Relaxed structures from a DFT study of ScCp3 adsorbed on α-cristobalite SiO2(101) with 4.9 single silanols per nm²

They can include metastable forms and reference structures, such as a clean host or a free molecule. Learned potentials proposed many of the starting structures, and made any amorphous part.

A slab (C15H31O64ScSi32), relaxed in r2SCAN+rVV10 with the first 40 atoms held:
143
Lattice="12.8567 0 0 -2.0524 12.6918 0 0 0 29" pbc="T T F"
H 7.08 2.814 5
H 3.353 5.987 5
H -0.375 9.16 5
H 8.755 12.333 5
H 1.73 0.184 5.474
H 10.859 3.357 5.474
H 7.132 6.53 5.474
H 3.405 9.703 5.474
O 5.86 1.102 6.332
O 2.133 4.275 6.332
O 11.262 7.448 6.332
O 7.535 10.621 6.332
Si 6.589 2.542 6.355
Si 2.862 5.715 6.355
Si -0.866 8.888 6.355
Si 8.264 12.061 6.355
Si 2.254 0.294 6.843
O 9.267 0.518 6.773
Si 11.383 3.467 6.843
O 5.539 3.691 6.773
Si 7.656 6.64 6.843
O 1.812 6.864 6.773
Si 3.929 9.813 6.843
O 10.941 10.037 6.773
O 0 2.816 6.898
O 9.129 5.989 6.898
O 5.402 9.162 6.898
O 1.675 12.335 6.898
Si 5.232 0.017 7.345
O 2.383 1.84 7.29
Si 1.505 3.19 7.345
O 11.512 5.013 7.29
Si 10.634 6.363 7.345
O 7.785 8.186 7.29
Si 6.907 9.536 7.345
O 4.058 11.358 7.29
O 7.806 2.577 7.414
O 4.078 5.75 7.414
O 0.351 8.923 7.414
O 9.48 12.096 7.414
Si 5.379 4.898 7.839
Si 1.647 8.063 7.849
Si 9.105 1.719 7.859
O 10.409 2.673 7.864
O 6.684 5.847 7.864
O 2.953 9.016 7.865
Si 10.78 11.236 7.857
O -0.775 12.194 7.864
O 5.212 0.651 8.838
O 1.54 3.814 8.83
O 10.677 6.989 8.83
O 6.965 10.16 8.827
O 5.175 4.328 9.331
O 1.42 7.469 9.331
O 8.907 1.175 9.369
O 10.597 10.668 9.36
Si 4.614 0.352 10.308
O 0.105 2.127 10.257
Si 0.887 3.543 10.273
O 9.281 5.301 10.278
Si 10.046 6.729 10.286
O 5.559 8.464 10.257
Si 6.316 9.889 10.274
O 1.817 11.61 10.271
O -0.131 4.738 10.629
O 9.018 7.922 10.63
O 5.286 11.089 10.588
O 3.564 1.506 10.756
Si 5.721 4.52 10.836
Si 1.979 7.629 10.841
Si 9.407 1.323 10.906
O 3.458 6.998 10.942
Si 11.102 10.834 10.893
O 7.184 3.871 11.007
O 10.886 0.704 11.08
O -0.281 10.213 11.09
O 5.837 6.064 11.289
O 2.101 9.182 11.254
O -1.653 12.392 11.311
O 5.812 0.385 11.39
Si 12.427 1.078 11.38
O 9.526 2.873 11.367
O 2.064 3.549 11.386
Si 8.705 4.262 11.386
O 11.217 6.745 11.404
Si 4.961 7.428 11.356
O 7.475 9.915 11.403
Si 1.265 10.558 11.385
O 8.383 0.499 11.849
Si 3.41 2.751 11.77
O 4.704 3.69 11.776
Si -0.326 5.875 11.77
O 0.975 6.828 11.825
Si 8.791 9.049 11.774
O 10.073 10.028 11.847
Si 5.063 12.188 11.756
O 5.103 8.2 12.78
O -0.141 1.701 12.859
O 8.883 4.904 12.872
O 1.439 11.187 12.869
H 8.602 5.818 13.012
H 12.4 2.591 13.058
H 2.838 5.418 13.103
O 4.725 11.422 13.149
O -0.541 5.123 13.198
O 8.553 8.278 13.189
H 4.989 10.494 13.208
H 2.345 11.25 13.197
O 3.258 2.285 13.349
H 6.276 2.004 13.371
H 4.618 7.798 13.535
H 2.389 1.915 13.564
H 11.449 5.229 13.605
H 7.678 8.38 13.579
H 5.315 4.63 13.808
C 3.42 5.781 13.937
C 6.162 2.027 14.445
C 4.648 5.235 14.408
C 3.099 6.88 14.739
H 2.193 7.468 14.671
H 5.054 0.141 14.883
H 7.151 3.936 14.993
H 1.179 4.245 14.959
C 5.51 1.052 15.24
H 1.227 1.561 15.271
C 6.615 3.05 15.299
Sc 4.095 3.075 15.381
C 5.08 6.04 15.509
C 1.695 3.696 15.733
C 4.128 7.04 15.706
C 1.744 2.29 15.883
H 6.003 5.92 16.059
H 4.147 7.792 16.484
C 5.571 1.476 16.582
C 6.23 2.726 16.619
C 2.459 4.269 16.773
H 2.648 5.323 16.902
C 2.543 1.994 17.007
H 5.173 0.947 17.434
H 2.761 1.006 17.381
H 6.426 3.316 17.502
C 2.986 3.219 17.559
H 3.615 3.331 18.429

A slab (C15H31O64ScSi32), relaxed in r2SCAN+rVV10 with the first 40 atoms held:
143
Lattice="12.8567 0 0 -2.0524 12.6918 0 0 0 29" pbc="T T F"
H 7.08 2.814 5
H 3.353 5.987 5
H -0.375 9.16 5
H 8.755 12.333 5
H 1.73 0.184 5.474
H 10.859 3.357 5.474
H 7.132 6.53 5.474
H 3.405 9.703 5.474
O 5.86 1.102 6.332
O 2.133 4.275 6.332
O 11.262 7.448 6.332
O 7.535 10.621 6.332
Si 6.589 2.542 6.355
Si 2.862 5.715 6.355
Si -0.866 8.888 6.355
Si 8.264 12.061 6.355
Si 2.254 0.294 6.843
O 9.267 0.518 6.773
Si 11.383 3.467 6.843
O 5.539 3.691 6.773
Si 7.656 6.64 6.843
O 1.812 6.864 6.773
Si 3.929 9.813 6.843
O 10.941 10.037 6.773
O 0 2.816 6.898
O 9.129 5.989 6.898
O 5.402 9.162 6.898
O 1.675 12.335 6.898
Si 5.232 0.017 7.345
O 2.383 1.84 7.29
Si 1.505 3.19 7.345
O 11.512 5.013 7.29
Si 10.634 6.363 7.345
O 7.785 8.186 7.29
Si 6.907 9.536 7.345
O 4.058 11.358 7.29
O 7.806 2.577 7.414
O 4.078 5.75 7.414
O 0.351 8.923 7.414
O 9.48 12.096 7.414
Si 9.106 1.724 7.827
O 10.409 2.675 7.866
Si 5.381 4.892 7.853
O 6.68 5.85 7.862
Si 1.649 8.066 7.857
O 2.954 9.018 7.864
Si 10.775 11.238 7.855
O -0.774 12.188 7.865
O 5.265 0.613 8.847
O 1.54 3.777 8.85
O 10.671 7.008 8.822
O 6.925 10.177 8.828
O 8.874 1.116 9.294
O 5.225 4.314 9.353
O 1.45 7.511 9.363
O 10.535 10.685 9.353
O 9.261 5.302 10.22
O 5.516 8.463 10.218
Si 4.604 0.353 10.295
O 0.145 2.097 10.331
Si 0.925 3.514 10.319
Si 10.03 6.724 10.27
Si 6.284 9.885 10.275
O 1.729 11.651 10.264
O 3.624 1.583 10.647
O 8.992 7.901 10.641
O -0.095 4.722 10.65
O 5.25 11.062 10.671
Si 9.431 1.321 10.787
O 10.87 0.616 10.944
Si 5.731 4.509 10.881
Si 1.947 7.683 10.898
Si 11.052 10.828 10.882
O -0.339 10.172 11.003
O 7.206 3.892 11.116
O 3.427 7.068 11.076
O 9.604 2.875 11.178
Si 8.762 4.244 11.345
O 5.826 6.072 11.273
O 2.042 9.237 11.338
O 5.754 0.303 11.439
Si 12.368 1.048 11.39
O 2.089 3.524 11.442
O 11.198 6.727 11.386
Si 4.969 7.437 11.355
O 7.451 9.9 11.393
Si 1.175 10.598 11.376
O -1.675 12.37 11.356
O 8.351 0.613 11.749
Si 3.44 2.707 11.808
O 4.701 3.719 11.836
Si -0.343 5.865 11.768
O 0.926 6.862 11.849
Si 8.76 9.035 11.773
O 10.031 10.027 11.848
Si 5.095 12.247 11.758
O 12.391 1.776 12.839
O 9.009 4.869 12.83
O 5.124 8.137 12.815
O 1.332 11.229 12.862
H 0.991 12.117 13.025
H 9.93 4.868 13.133
O 3.257 1.983 13.242
O -0.72 5.171 13.193
H 6.002 8.121 13.215
O 8.407 8.349 13.207
H 7.965 11.906 13.198
H 6.358 1.743 13.341
O 5.136 11.638 13.28
H -0.282 4.341 13.411
H 8.803 7.494 13.405
H 4.709 10.785 13.436
H 11.814 1.406 13.526
H 9.353 1.775 13.757
H 3.996 1.981 13.867
C 7.98 12.373 14.171
C 6.32 1.618 14.414
C 9.69 1.032 14.462
H 4.793 0 14.712
H 4.002 9.53 14.689
C 5.481 0.717 15.137
H 7.818 3.089 15.091
H 6.656 9.317 15.143
C 7.08 2.341 15.338
C 8.332 11.745 15.376
C 4.545 9.956 15.524
H 8.624 10.712 15.481
Sc 5.714 12.383 15.503
C 5.934 9.815 15.775
C 9.819 1.214 15.854
H 9.644 2.13 16.397
C 8.172 12.68 16.421
C 5.745 0.907 16.507
C 6.766 1.873 16.631
C 3.973 10.655 16.592
H 2.932 10.925 16.676
C 6.202 10.41 17.021
H 5.257 0.406 17.326
H 7.155 10.431 17.522
C 5 10.967 17.512
H 8.363 12.506 17.469
H 7.185 2.232 17.559
H 4.881 11.485 18.452

A slab (C15H31O64ScSi32), relaxed in r2SCAN+rVV10 with the first 40 atoms held:
143
Lattice="12.8567 0 0 -2.0524 12.6918 0 0 0 29" pbc="T T F"
H 7.08 2.814 5
H 3.353 5.987 5
H -0.375 9.16 5
H 8.755 12.333 5
H 1.73 0.184 5.474
H 10.859 3.357 5.474
H 7.132 6.53 5.474
H 3.405 9.703 5.474
O 5.86 1.102 6.332
O 2.133 4.275 6.332
O 11.262 7.448 6.332
O 7.535 10.621 6.332
Si 6.589 2.542 6.355
Si 2.862 5.715 6.355
Si -0.866 8.888 6.355
Si 8.264 12.061 6.355
Si 2.254 0.294 6.843
O 9.267 0.518 6.773
Si 11.383 3.467 6.843
O 5.539 3.691 6.773
Si 7.656 6.64 6.843
O 1.812 6.864 6.773
Si 3.929 9.813 6.843
O 10.941 10.037 6.773
O 0 2.816 6.898
O 9.129 5.989 6.898
O 5.402 9.162 6.898
O 1.675 12.335 6.898
Si 5.232 0.017 7.345
O 2.383 1.84 7.29
Si 1.505 3.19 7.345
O 11.512 5.013 7.29
Si 10.634 6.363 7.345
O 7.785 8.186 7.29
Si 6.907 9.536 7.345
O 4.058 11.358 7.29
O 7.806 2.577 7.414
O 4.078 5.75 7.414
O 0.351 8.923 7.414
O 9.48 12.096 7.414
Si 9.106 1.724 7.828
O 10.41 2.673 7.866
Si 5.381 4.892 7.853
O 6.681 5.85 7.863
Si 1.649 8.065 7.858
O 2.954 9.018 7.864
Si 10.775 11.237 7.855
O -0.774 12.187 7.865
O 5.265 0.613 8.848
O 10.672 7.012 8.82
O 6.927 10.18 8.825
O 1.542 3.775 8.851
O 8.87 1.127 9.299
O 5.223 4.313 9.353
O 1.451 7.51 9.363
O 10.533 10.682 9.352
O 9.304 5.267 10.208
O 5.541 8.44 10.206
Si 4.619 0.339 10.3
O 0.182 2.072 10.336
Si 0.944 3.499 10.324
Si 10.044 6.704 10.268
Si 6.295 9.868 10.272
O 1.757 11.63 10.267
O 3.628 1.556 10.667
O -0.091 4.692 10.667
O 8.985 7.858 10.652
O 5.248 11.032 10.677
Si 9.442 1.305 10.79
O 10.888 0.611 10.918
Si 5.742 4.498 10.877
Si 1.955 7.67 10.897
Si 11.059 10.806 10.879
O -0.326 10.162 10.982
O 7.223 3.888 11.092
O 3.44 7.06 11.062
O 9.607 2.852 11.214
Si 8.776 4.232 11.342
O 5.832 6.057 11.284
Si 4.98 7.426 11.348
O 5.779 0.297 11.435
Si 12.383 1.03 11.389
O 2.115 3.521 11.439
O 11.218 6.72 11.378
O 2.048 9.22 11.351
O 7.47 9.888 11.381
Si 1.184 10.584 11.374
O -1.674 12.343 11.372
O 8.381 0.568 11.75
Si 3.457 2.694 11.816
O 4.729 3.692 11.836
Si -0.332 5.85 11.772
O 0.945 6.836 11.847
Si 8.767 9.007 11.771
O 10.051 9.982 11.84
Si 5.108 12.221 11.76
O 12.398 1.762 12.835
O 9.009 4.885 12.818
O 5.129 8.141 12.802
O 1.327 11.217 12.861
H 0.978 12.1 13.023
H 9.927 4.886 13.129
O -0.72 5.17 13.202
H 6.01 8.143 13.196
O 8.402 8.332 13.208
H 7.982 11.813 13.155
O 3.272 1.987 13.258
O 5.138 11.608 13.281
H 6.422 1.726 13.356
H -0.293 4.334 13.421
H 8.765 7.46 13.393
H 4.722 10.748 13.426
H 11.829 1.383 13.525
H 9.429 1.687 13.741
H 4.013 1.991 13.881
C 8.02 12.271 14.132
C 9.764 0.934 14.436
C 6.399 1.595 14.428
H 4.836 0.017 14.742
H 4.011 9.5 14.701
H 7.948 3.022 15.089
H 6.663 9.236 15.145
C 5.548 0.715 15.16
C 7.195 2.292 15.344
C 8.379 11.628 15.326
H 8.649 10.588 15.42
C 4.567 9.919 15.531
Sc 5.77 12.328 15.494
C 9.919 1.105 15.828
C 5.954 9.752 15.776
H 9.773 2.02 16.379
C 8.256 12.559 16.379
C 5.837 0.891 16.527
C 6.887 1.828 16.639
C 4.014 10.636 16.598
H 2.98 10.928 16.685
C 6.241 10.351 17.016
H 5.348 0.4 17.351
H 8.459 12.376 17.424
H 7.197 10.358 17.51
C 5.053 10.934 17.51
H 7.327 2.174 17.563
H 4.947 11.462 18.447

A slab (C15H31O64ScSi32), relaxed in r2SCAN+rVV10 with the first 40 atoms held:
143
Lattice="12.8567 0 0 -2.0524 12.6918 0 0 0 29" pbc="T T F"
H 7.08 2.814 5
H 3.353 5.987 5
H -0.375 9.16 5
H 8.755 12.333 5
H 1.73 0.184 5.474
H 10.859 3.357 5.474
H 7.132 6.53 5.474
H 3.405 9.703 5.474
O 5.86 1.102 6.332
O 2.133 4.275 6.332
O 11.262 7.448 6.332
O 7.535 10.621 6.332
Si 6.589 2.542 6.355
Si 2.862 5.715 6.355
Si -0.866 8.888 6.355
Si 8.264 12.061 6.355
Si 2.254 0.294 6.843
O 9.267 0.518 6.773
Si 11.383 3.467 6.843
O 5.539 3.691 6.773
Si 7.656 6.64 6.843
O 1.812 6.864 6.773
Si 3.929 9.813 6.843
O 10.941 10.037 6.773
O 0 2.816 6.898
O 9.129 5.989 6.898
O 5.402 9.162 6.898
O 1.675 12.335 6.898
Si 5.232 0.017 7.345
O 2.383 1.84 7.29
Si 1.505 3.19 7.345
O 11.512 5.013 7.29
Si 10.634 6.363 7.345
O 7.785 8.186 7.29
Si 6.907 9.536 7.345
O 4.058 11.358 7.29
O 7.806 2.577 7.414
O 4.078 5.75 7.414
O 0.351 8.923 7.414
O 9.48 12.096 7.414
Si 1.651 8.07 7.828
Si 9.104 1.719 7.858
O 10.409 2.672 7.864
Si 5.373 4.892 7.855
O 6.681 5.842 7.865
O 2.955 9.02 7.866
Si 10.783 11.238 7.853
O -0.774 12.196 7.862
O 5.268 0.664 8.822
O 1.521 3.833 8.826
O 10.666 6.962 8.846
O 6.941 10.121 8.851
O 1.415 7.468 9.298
O 8.906 1.164 9.363
O 5.134 4.338 9.353
O 10.626 10.655 9.351
O 0.123 2.112 10.218
O 1.825 11.633 10.217
Si 4.633 0.371 10.27
Si 0.885 3.536 10.275
O 9.196 5.299 10.266
Si 10.011 6.697 10.296
O 5.561 8.435 10.34
Si 6.334 9.856 10.322
O 3.584 1.538 10.647
O -0.154 4.708 10.674
O 9.024 7.921 10.651
O 5.308 11.059 10.656
Si 1.98 7.66 10.79
Si 9.405 1.333 10.898
Si 5.654 4.473 10.881
O 3.422 6.959 10.932
Si -1.719 10.85 10.878
O 7.123 3.825 10.996
O 10.887 0.719 11.072
O -0.242 10.236 11.106
O 2.151 9.211 11.195
O 9.501 2.886 11.341
Si 1.313 10.585 11.346
O -1.626 12.412 11.27
O 5.803 0.381 11.383
Si 12.428 1.086 11.354
O 2.058 3.556 11.386
Si 8.635 4.248 11.375
O 5.778 6.013 11.363
O 11.167 6.655 11.434
Si 4.917 7.386 11.392
O 7.502 9.873 11.441
O 8.387 0.509 11.849
Si 3.359 2.68 11.772
O 4.639 3.66 11.845
Si -0.305 5.894 11.759
O 0.91 6.94 11.754
Si 8.848 9.049 11.809
O 10.115 10.054 11.836
Si 5.063 12.207 11.77
O -0.277 1.785 12.814
O 4.933 8.112 12.842
O 1.552 11.22 12.827
O 8.79 4.878 12.862
H 8.45 5.766 13.023
H 2.472 11.225 13.133
H 0.607 1.792 13.203
O 2.994 2.002 13.207
H 2.554 5.52 13.193
O 8.663 8.328 13.244
O 4.682 11.518 13.197
O -0.278 5.285 13.282
H 3.384 1.146 13.41
H -0.719 4.439 13.436
H -1.083 8.086 13.35
H 5.112 10.683 13.412
H 4.361 7.735 13.529
H 1.923 8.084 13.765
H 9.398 8.335 13.874
C 2.576 5.98 14.169
C -1.117 7.959 14.422
C 2.251 7.334 14.467
H 11.413 3.188 14.688
H 10.192 6.363 14.725
H 1.209 2.933 15.136
C 10.891 7.07 15.148
H 0.406 9.407 15.096
C -0.342 8.67 15.344
C 2.92 5.342 15.37
C 11.965 3.603 15.522
H 3.197 4.304 15.47
Sc 0.311 6.014 15.505
C 0.496 3.44 15.769
C 2.383 7.507 15.861
C 2.773 6.273 16.42
H 2.221 8.422 16.408
C 11.164 7.254 16.517
C 11.406 4.307 16.595
C -0.657 8.204 16.638
H 10.37 4.592 16.681
C 0.776 4.028 17.016
H 10.673 6.759 17.337
H 1.731 4.035 17.514
C -0.416 4.601 17.512
H 2.964 6.091 17.467
H -0.229 8.556 17.565
H -0.526 5.118 18.455

A slab (H16O64Si32), relaxed in r2SCAN+rVV10 with the first 40 atoms held:
112
Lattice="12.8567 0 0 -2.0524 12.6918 0 0 0 25" pbc="T T F"
H 7.08 2.814 5
H 3.353 5.987 5
H -0.375 9.16 5
H 8.755 12.333 5
H 1.73 0.184 5.474
H 10.859 3.357 5.474
H 7.132 6.53 5.474
H 3.405 9.703 5.474
O 5.86 1.102 6.332
O 2.133 4.275 6.332
O 11.262 7.448 6.332
O 7.535 10.621 6.332
Si 6.589 2.542 6.355
Si 2.862 5.715 6.355
Si -0.866 8.888 6.355
Si 8.264 12.061 6.355
Si 2.254 0.294 6.843
O 9.267 0.518 6.773
Si 11.383 3.467 6.843
O 5.539 3.691 6.773
Si 7.656 6.64 6.843
O 1.812 6.864 6.773
Si 3.929 9.813 6.843
O 10.941 10.037 6.773
O 0 2.816 6.898
O 9.129 5.989 6.898
O 5.402 9.162 6.898
O 1.675 12.335 6.898
Si 5.232 0.017 7.345
O 2.383 1.84 7.29
Si 1.505 3.19 7.345
O 11.512 5.013 7.29
Si 10.634 6.363 7.345
O 7.785 8.186 7.29
Si 6.907 9.536 7.345
O 4.058 11.358 7.29
O 7.806 2.577 7.414
O 4.078 5.75 7.414
O 0.351 8.923 7.414
O 9.48 12.096 7.414
Si 1.646 8.063 7.849
Si 9.104 1.72 7.855
O 10.408 2.673 7.864
Si 5.377 4.894 7.851
O 6.681 5.848 7.864
O 2.954 9.014 7.866
Si 10.781 11.239 7.85
O -0.774 12.194 7.864
O 5.243 0.649 8.83
O 1.546 3.823 8.825
O 10.665 7.003 8.823
O 6.953 10.148 8.838
O 1.412 7.475 9.334
O 10.591 10.669 9.349
O 8.898 1.168 9.36
O 5.182 4.341 9.355
Si 4.622 0.397 10.298
O 0.091 2.167 10.257
Si 0.901 3.57 10.276
O 9.25 5.312 10.25
Si 10.027 6.733 10.271
O 5.51 8.495 10.281
Si 6.314 9.9 10.294
O 1.823 11.651 10.295
O -0.118 4.778 10.607
O 8.99 7.92 10.625
O 5.305 11.111 10.629
O 3.595 1.587 10.664
Si 1.947 7.649 10.85
Si 9.415 1.335 10.887
Si 5.689 4.513 10.882
Si -1.746 10.868 10.87
O 10.889 0.706 11.049
O 3.418 6.991 10.98
O 7.168 3.896 11.06
O -0.282 10.228 11.066
O 2.093 9.205 11.247
O 9.537 2.892 11.324
O 5.802 6.071 11.326
Si 4.927 7.43 11.345
O -1.639 12.425 11.278
O 5.816 0.423 11.388
Si 12.424 1.103 11.365
O 2.061 3.568 11.396
Si 8.705 4.272 11.373
O 11.196 6.756 11.385
O 7.474 9.887 11.424
Si 1.259 10.586 11.385
Si 3.391 2.732 11.801
O 4.664 3.728 11.843
Si -0.345 5.891 11.762
O 0.941 6.867 11.848
Si 8.823 9.059 11.759
O 10.069 10.082 11.83
Si 5.066 12.239 11.768
O 8.395 0.538 11.855
O 5.031 8.185 12.792
O -0.183 1.694 12.858
O 8.967 4.913 12.851
O 1.373 11.19 12.882
H -0.378 2.62 13.038
H 8.668 5.815 13.014
O -0.598 5.144 13.187
O 8.69 8.246 13.168
H 2.246 11.436 13.209
O 4.741 11.512 13.187
O 3.243 2.111 13.283
H 5.01 10.59 13.265
H 11.33 5.105 13.448
H 2.437 1.62 13.47
H 4.829 7.67 13.576
H 8.898 8.714 13.978
